Relaxed crystal structures

BaPt2P2 (P4/mmm), relaxed in r2SCAN:
{"group": "P4/mmm", "cell": {"a": 4.147, "c": 5.99}, "sites": [["Ba", "1a", 0, 0, 0], ["Pt", "2e", 0, 0.5, 0.5], ["P", "2h", 0.5, 0.5, 0.2815]]}

RaPd2P2 (P4/mmm), relaxed in r2SCAN:
{"group": "P4/mmm", "cell": {"a": 4.305, "c": 5.905}, "sites": [["Ra", "1a", 0, 0, 0], ["Pd", "2e", 0, 0.5, 0.5], ["P", "2h", 0.5, 0.5, 0.3016]]}

CaNi2P2 (I4/mmm), relaxed in PBEsol:
{"group": "I4/mmm", "cell": {"a": 3.863, "c": 9.254}, "sites": [["Ca", "2a", 0, 0, 0], ["Ni", "4d", 0, 0.5, 0.25], ["P", "4e", 0, 0, 0.3758]]}
